Relaxed structures: Pm-3m Sc3InN(100) on P63/mmc Ru(0001)

5 cells of Sc3InN(100) on 15 of Ru(0001), with [02-1] along [7-5-20]; the film is strained by −0.4% and −4.2% in the plane and +1.9% along its normal. The learned potential PET-MAD placed the film on the substrate, for up to three pairs of terminations. DFT then relaxed up to 6 Å on each side of the interface, with the rest of the substrate held and the rest of the film rigid, and the same atoms of each slab alone.

The interface (15 In, 15 N, 90 Ru and 45 Sc atoms), relaxed in r2SCAN+rVV10:
165
Lattice="-2.6992 9.3502 0 -9.4471 -2.3375 0 0 0 38.4" pbc="T T F"
Ru -9.446 -0.78 7.04
Ru -6.747 -0.78 7.04
Ru -4.048 -0.78 7.04
Ru -8.097 1.557 7.04
Ru -5.397 1.557 7.04
Ru -2.698 1.557 7.04
Ru -9.446 3.895 7.04
Ru -6.747 3.895 7.04
Ru -4.048 3.895 7.04
Ru -1.349 3.895 7.04
Ru -10.796 6.232 7.04
Ru -8.097 6.232 7.04
Ru -5.397 6.232 7.04
Ru -2.698 6.232 7.04
Ru -4.048 8.57 7.04
Ru -8.097 -1.558 9.092
Ru -9.447 0.78 9.092
Ru -6.748 0.78 9.092
Ru -4.049 0.779 9.092
Ru -1.349 0.78 9.092
Ru -10.796 3.117 9.092
Ru -8.097 3.117 9.092
Ru -5.398 3.117 9.092
Ru -2.699 3.117 9.092
Ru -9.447 5.455 9.092
Ru -6.748 5.455 9.092
Ru -4.049 5.455 9.092
Ru -8.097 7.792 9.092
Ru -5.398 7.792 9.092
Ru -2.699 7.792 9.092
Ru -9.448 -0.78 11.243
Ru -6.749 -0.78 11.243
Ru -4.049 -0.78 11.243
Ru -8.098 1.557 11.243
Ru -5.399 1.557 11.243
Ru -2.7 1.557 11.243
Ru -9.448 3.895 11.243
Ru -6.749 3.895 11.243
Ru -4.049 3.895 11.243
Ru -1.35 3.895 11.243
Ru -10.797 6.232 11.243
Ru -8.098 6.232 11.243
Ru -5.399 6.232 11.243
Ru -2.7 6.232 11.243
Ru -4.049 8.57 11.243
Ru -8.098 -1.556 13.368
Ru -9.447 0.792 13.392
Ru -6.741 0.788 13.382
Ru -4.053 0.787 13.382
Ru -1.353 0.783 13.374
Ru -10.789 3.114 13.425
Ru -8.086 3.129 13.418
Ru -5.384 3.131 13.43
Ru -2.688 3.13 13.41
Ru -9.438 5.426 13.389
Ru -6.731 5.428 13.391
Ru -4.033 5.438 13.41
Ru -8.091 7.788 13.365
Ru -5.396 7.78 13.368
Ru -2.687 7.761 13.387
Ru -6.744 -0.781 15.435
Ru -4.051 -0.773 15.44
Ru -10.792 6.241 15.446
Ru -4.037 8.562 15.438
Ru -9.458 -0.774 15.456
Ru -8.097 1.579 15.514
Ru -5.406 1.569 15.512
Ru -2.711 1.566 15.489
Ru -8.091 6.225 15.453
Ru -5.398 6.232 15.492
Ru -9.45 3.873 15.576
Ru -6.749 3.881 15.59
Ru -4.041 3.894 15.596
Ru -1.343 3.909 15.583
Ru -2.701 6.211 15.556
Ru -8.1 -1.578 17.538
Ru -6.731 0.739 17.524
Ru -1.334 0.772 17.506
Ru -9.451 5.516 17.517
Ru -8.08 7.787 17.526
Ru -5.374 7.784 17.512
Ru -4.063 0.723 17.552
Ru -9.425 0.766 17.573
Ru -6.761 5.488 17.555
Ru -2.671 7.85 17.552
Ru -2.627 3.027 17.678
Ru -4.129 5.53 17.677
Ru -10.855 3.142 17.846
Ru -8.095 3.103 17.778
Ru -5.343 3.062 17.818
Sc -6.757 -1.551 19.936
Sc -0.367 0.974 19.939
Sc -3.4 4.287 19.929
Sc -3.342 7.273 19.95
Sc -6.433 7.6 19.942
Sc -3.446 1.305 19.967
Sc -6.695 1.514 19.973
Sc -9.736 1.68 20.035
Sc -6.527 4.547 20.01
Sc -9.542 4.726 19.961
N -5.058 2.909 20.181
N -1.733 5.671 20.18
N -2.056 -0.389 20.371
N -8.271 0.075 20.376
N -7.973 6.166 20.413
Sc -5.028 2.891 22.34
Sc -1.769 5.694 22.337
Sc -2.046 -0.39 22.399
In -5.153 -0.133 22.413
Sc -8.251 0.06 22.416
In -1.922 2.661 22.427
In -8.122 3.118 22.441
In -4.872 5.917 22.423
Sc -7.991 6.175 22.429
In -11.089 6.378 22.409
Sc -6.77 -1.554 24.667
N -2.048 -0.387 24.666
N -8.257 0.081 24.666
Sc -0.43 1.017 24.666
Sc -3.531 1.251 24.667
Sc -6.638 1.485 24.666
Sc -9.739 1.719 24.667
N -5.018 2.886 24.666
Sc -3.399 4.29 24.666
Sc -6.5 4.524 24.667
Sc -9.607 4.757 24.666
N -1.779 5.691 24.666
N -7.987 6.159 24.666
Sc -3.261 7.329 24.667
Sc -6.368 7.562 24.666
Sc -2.046 -0.385 26.92
In -5.151 -0.152 26.891
Sc -8.254 0.083 26.92
In -1.912 2.653 26.891
Sc -5.015 2.888 26.92
In -8.12 3.12 26.891
Sc -1.776 5.693 26.92
In -4.881 5.925 26.891
Sc -7.984 6.161 26.92
In -11.089 6.393 26.891
Sc -6.767 -1.555 29.184
N -2.046 -0.389 29.159
N -8.254 0.079 29.159
Sc -0.428 1.015 29.183
Sc -3.528 1.25 29.184
Sc -6.636 1.483 29.183
Sc -9.736 1.717 29.184
N -5.015 2.884 29.159
Sc -3.397 4.288 29.183
Sc -6.497 4.522 29.184
Sc -9.605 4.755 29.183
N -1.776 5.689 29.159
N -7.984 6.156 29.159
Sc -3.258 7.327 29.184
Sc -6.366 7.56 29.183
In -5.152 -0.151 31.321
In -1.913 2.654 31.321
In -8.121 3.121 31.321
In -4.882 5.926 31.321
In -11.091 6.394 31.321
Sc -2.048 -0.384 31.394
Sc -8.256 0.083 31.394
Sc -5.017 2.888 31.394
Sc -1.778 5.694 31.394
Sc -7.986 6.161 31.394

The strained slab of Pm-3m Sc3InN(100) alone (15 In, 15 N and 45 Sc atoms), relaxed in r2SCAN+rVV10:
75
Lattice="-2.6992 9.3502 0 -9.4471 -2.3375 0 0 0 25.6" pbc="T T F"
Sc -6.759 -1.537 7.22
Sc -0.416 1.034 7.164
Sc -3.519 1.268 7.219
Sc -6.624 1.501 7.162
Sc -9.728 1.735 7.218
Sc -3.385 4.307 7.165
Sc -6.489 4.54 7.218
Sc -9.594 4.774 7.166
Sc -3.25 7.345 7.219
Sc -6.354 7.579 7.165
N -2.035 -0.368 7.328
N -8.243 0.099 7.328
N -5.005 2.904 7.328
N -1.766 5.709 7.328
N -7.973 6.177 7.329
Sc -2.036 -0.369 9.518
In -5.14 -0.135 9.502
Sc -8.244 0.099 9.518
In -1.901 2.67 9.502
Sc -5.005 2.904 9.518
In -8.109 3.137 9.502
Sc -1.766 5.708 9.518
In -4.87 5.942 9.502
Sc -7.974 6.176 9.518
In -11.078 6.41 9.502
Sc -6.757 -1.536 11.77
N -2.035 -0.369 11.77
N -8.244 0.099 11.77
Sc -0.417 1.035 11.77
Sc -3.518 1.269 11.77
Sc -6.625 1.503 11.77
Sc -9.726 1.736 11.77
N -5.005 2.904 11.77
Sc -3.386 4.308 11.77
Sc -6.488 4.541 11.77
Sc -9.594 4.775 11.77
N -1.766 5.709 11.77
N -7.974 6.176 11.77
Sc -3.249 7.346 11.77
Sc -6.355 7.58 11.77
Sc -2.033 -0.367 14.024
In -5.138 -0.135 13.995
Sc -8.241 0.101 14.024
In -1.899 2.67 13.995
Sc -5.002 2.906 14.024
In -8.107 3.138 13.995
Sc -1.763 5.711 14.024
In -4.868 5.943 13.995
Sc -7.971 6.178 14.024
In -11.076 6.41 13.995
Sc -6.754 -1.538 16.288
N -2.033 -0.371 16.262
N -8.241 0.097 16.262
Sc -0.415 1.033 16.286
Sc -3.515 1.268 16.288
Sc -6.623 1.501 16.286
Sc -9.723 1.735 16.288
N -5.002 2.902 16.262
Sc -3.384 4.306 16.286
Sc -6.484 4.54 16.288
Sc -9.592 4.773 16.286
N -1.763 5.707 16.262
N -7.972 6.174 16.262
Sc -3.245 7.345 16.288
Sc -6.353 7.578 16.286
In -5.14 -0.133 18.425
In -1.901 2.672 18.425
In -8.108 3.139 18.425
In -4.87 5.944 18.425
In -11.078 6.412 18.425
Sc -2.035 -0.366 18.497
Sc -8.243 0.101 18.497
Sc -5.004 2.906 18.497
Sc -1.765 5.711 18.497
Sc -7.973 6.179 18.497

The interface (15 In, 15 N, 90 Ru and 45 Sc atoms), relaxed in r2SCAN+rVV10:
165
Lattice="-2.6992 9.3502 0 -9.4471 -2.3375 0 0 0 38.4" pbc="T T F"
Ru -9.446 -0.78 7.015
Ru -6.747 -0.78 7.015
Ru -4.048 -0.78 7.015
Ru -8.097 1.557 7.015
Ru -5.397 1.557 7.015
Ru -2.698 1.557 7.015
Ru -9.446 3.895 7.015
Ru -6.747 3.895 7.015
Ru -4.048 3.895 7.015
Ru -1.349 3.895 7.015
Ru -10.796 6.232 7.015
Ru -8.097 6.232 7.015
Ru -5.397 6.232 7.015
Ru -2.698 6.232 7.015
Ru -4.048 8.57 7.015
Ru -8.097 -1.558 9.067
Ru -9.447 0.78 9.067
Ru -6.748 0.78 9.067
Ru -4.049 0.779 9.067
Ru -1.349 0.78 9.067
Ru -10.796 3.117 9.067
Ru -8.097 3.117 9.067
Ru -5.398 3.117 9.067
Ru -2.699 3.117 9.067
Ru -9.447 5.455 9.067
Ru -6.748 5.455 9.067
Ru -4.049 5.455 9.067
Ru -8.097 7.792 9.067
Ru -5.398 7.792 9.067
Ru -2.699 7.792 9.067
Ru -9.448 -0.78 11.219
Ru -6.749 -0.78 11.219
Ru -4.049 -0.78 11.219
Ru -8.098 1.557 11.219
Ru -5.399 1.557 11.219
Ru -2.7 1.557 11.219
Ru -9.448 3.895 11.219
Ru -6.749 3.895 11.219
Ru -4.049 3.895 11.219
Ru -1.35 3.895 11.219
Ru -10.797 6.232 11.219
Ru -8.098 6.232 11.219
Ru -5.399 6.232 11.219
Ru -2.7 6.232 11.219
Ru -4.049 8.57 11.219
Ru -5.402 7.788 13.345
Ru -8.101 -1.561 13.357
Ru -9.439 0.785 13.391
Ru -6.745 0.796 13.389
Ru -4.045 0.789 13.366
Ru -1.346 0.791 13.373
Ru -10.778 3.101 13.372
Ru -8.089 3.1 13.371
Ru -5.385 3.108 13.382
Ru -2.688 3.119 13.379
Ru -6.731 5.446 13.354
Ru -4.043 5.438 13.356
Ru -9.448 5.451 13.352
Ru -8.097 7.794 13.36
Ru -2.689 7.791 13.354
Ru -8.091 6.228 15.419
Ru -2.691 6.237 15.444
Ru -4.059 8.567 15.422
Ru -9.451 -0.76 15.508
Ru -6.758 -0.762 15.463
Ru -4.053 -0.768 15.462
Ru -5.401 1.556 15.538
Ru -2.695 1.574 15.524
Ru -9.438 3.908 15.473
Ru -6.741 3.896 15.487
Ru -4.052 3.889 15.515
Ru -1.343 3.889 15.548
Ru -10.795 6.225 15.463
Ru -5.386 6.234 15.456
Ru -8.1 1.55 15.561
Ru -8.092 -1.591 17.508
Ru -1.324 0.732 17.531
Ru -10.785 3.173 17.539
Ru -9.396 5.462 17.549
Ru -6.713 5.469 17.541
Ru -4.021 5.481 17.505
Ru -8.111 7.782 17.453
Ru -5.42 7.779 17.521
Ru -2.735 7.785 17.527
Ru -4.028 0.756 17.58
Ru -5.439 3.127 17.602
Ru -8.083 3.186 17.557
Ru -9.492 0.746 17.702
Ru -6.684 0.722 17.691
Ru -2.69 3.156 17.655
Sc -10.855 5.326 19.843
Sc -1.759 1.571 19.932
Sc -7.945 2.014 19.889
Sc -4.758 4.838 19.885
Sc -7.502 8.099 19.868
In -4.856 1.801 20.006
In -1.612 4.547 20.034
In -7.843 5.028 20.001
In -4.407 7.898 20.03
In -8.022 -0.933 20.071
Sc -3.315 0.165 22.239
Sc -6.423 0.404 22.238
Sc -9.534 0.638 22.236
Sc -3.199 3.204 22.241
Sc -6.304 3.437 22.238
Sc -9.404 3.668 22.236
Sc -3.057 6.246 22.224
Sc -6.151 6.474 22.228
Sc -9.25 6.71 22.208
Sc -2.908 9.29 22.239
N -1.707 1.576 22.275
N -7.914 2.033 22.278
N -4.679 4.836 22.265
N -10.876 5.31 22.269
N -7.634 8.116 22.255
In -8.041 -1 24.5
Sc -1.701 1.571 24.488
In -4.808 1.803 24.499
Sc -7.914 2.04 24.488
In -1.572 4.609 24.499
Sc -4.675 4.844 24.485
In -7.776 5.079 24.495
Sc -10.878 5.31 24.481
In -4.535 7.881 24.495
Sc -7.637 8.113 24.482
Sc -3.323 0.168 26.738
Sc -6.425 0.402 26.738
Sc -9.531 0.636 26.738
N -1.703 1.57 26.737
N -7.911 2.037 26.737
Sc -3.186 3.207 26.738
Sc -6.292 3.441 26.738
Sc -9.394 3.675 26.738
N -4.672 4.842 26.737
N -10.88 5.31 26.737
Sc -3.053 6.246 26.738
Sc -6.155 6.48 26.738
Sc -9.261 6.713 26.738
N -7.641 8.115 26.737
Sc -2.916 9.285 26.738
In -8.044 -1.001 29.01
Sc -1.701 1.571 28.998
In -4.805 1.804 29.01
Sc -7.909 2.039 28.998
In -1.566 4.61 29.01
Sc -4.67 4.844 28.998
In -7.774 5.077 29.01
Sc -10.878 5.311 28.998
In -4.535 7.882 29.01
Sc -7.639 8.116 28.998
N -1.707 1.564 31.198
N -7.915 2.032 31.198
N -4.676 4.837 31.198
N -10.884 5.304 31.198
N -7.645 8.109 31.198
Sc -6.433 0.396 31.298
Sc -3.194 3.201 31.298
Sc -9.402 3.669 31.298
Sc -6.163 6.474 31.298
Sc -2.924 9.279 31.298
Sc -3.324 0.164 31.406
Sc -9.532 0.631 31.406
Sc -6.293 3.436 31.406
Sc -3.054 6.241 31.406
Sc -9.262 6.709 31.406

The strained slab of Pm-3m Sc3InN(100) alone (15 In, 15 N and 45 Sc atoms), relaxed in r2SCAN+rVV10:
75
Lattice="-2.6992 9.3502 0 -9.4471 -2.3375 0 0 0 25.6" pbc="T T F"
Sc -4.925 -1.209 7.071
Sc -1.686 1.596 7.071
Sc -7.895 2.063 7.071
Sc -4.656 4.869 7.071
Sc -10.864 5.336 7.071
In -8.029 -0.975 7.184
In -4.791 1.83 7.184
In -1.551 4.635 7.183
In -7.76 5.103 7.183
In -4.52 7.908 7.183
N -4.925 -1.208 9.336
Sc -0.202 -0.04 9.313
Sc -3.306 0.194 9.303
Sc -6.41 0.428 9.314
Sc -9.514 0.661 9.303
N -1.686 1.596 9.336
N -7.895 2.064 9.336
Sc -3.171 3.233 9.313
Sc -6.275 3.467 9.303
Sc -9.379 3.7 9.313
N -4.655 4.869 9.336
N -10.864 5.337 9.336
Sc -3.036 6.271 9.303
Sc -6.14 6.505 9.313
Sc -9.244 6.739 9.303
Sc -4.926 -1.209 11.573
In -8.03 -0.975 11.594
Sc -1.687 1.596 11.573
In -4.79 1.83 11.594
Sc -7.895 2.064 11.573
In -1.552 4.635 11.594
Sc -4.656 4.869 11.573
In -7.76 5.103 11.594
Sc -10.864 5.336 11.573
In -4.521 7.908 11.594
N -4.926 -1.209 13.829
Sc -0.201 -0.039 13.83
Sc -3.307 0.195 13.83
Sc -6.409 0.428 13.83
Sc -9.515 0.662 13.83
N -1.687 1.596 13.829
N -7.895 2.063 13.829
Sc -3.17 3.233 13.83
Sc -6.276 3.467 13.83
Sc -9.378 3.701 13.83
N -4.656 4.868 13.829
N -10.864 5.336 13.829
Sc -3.037 6.272 13.83
Sc -6.139 6.506 13.83
Sc -9.245 6.74 13.83
Sc -4.924 -1.208 16.09
In -8.028 -0.974 16.102
Sc -1.685 1.597 16.09
In -4.789 1.831 16.102
Sc -7.893 2.065 16.09
In -1.55 4.636 16.102
Sc -4.654 4.87 16.09
In -7.758 5.103 16.102
Sc -10.862 5.338 16.09
In -4.519 7.908 16.102
N -4.93 -1.215 18.29
N -1.691 1.59 18.29
N -7.899 2.058 18.29
N -4.66 4.863 18.29
N -10.868 5.331 18.29
Sc -0.209 -0.045 18.39
Sc -6.417 0.423 18.39
Sc -3.178 3.228 18.39
Sc -9.386 3.695 18.39
Sc -6.147 6.5 18.39
Sc -3.308 0.19 18.497
Sc -9.516 0.657 18.497
Sc -6.277 3.463 18.497
Sc -3.038 6.268 18.497
Sc -9.246 6.735 18.497
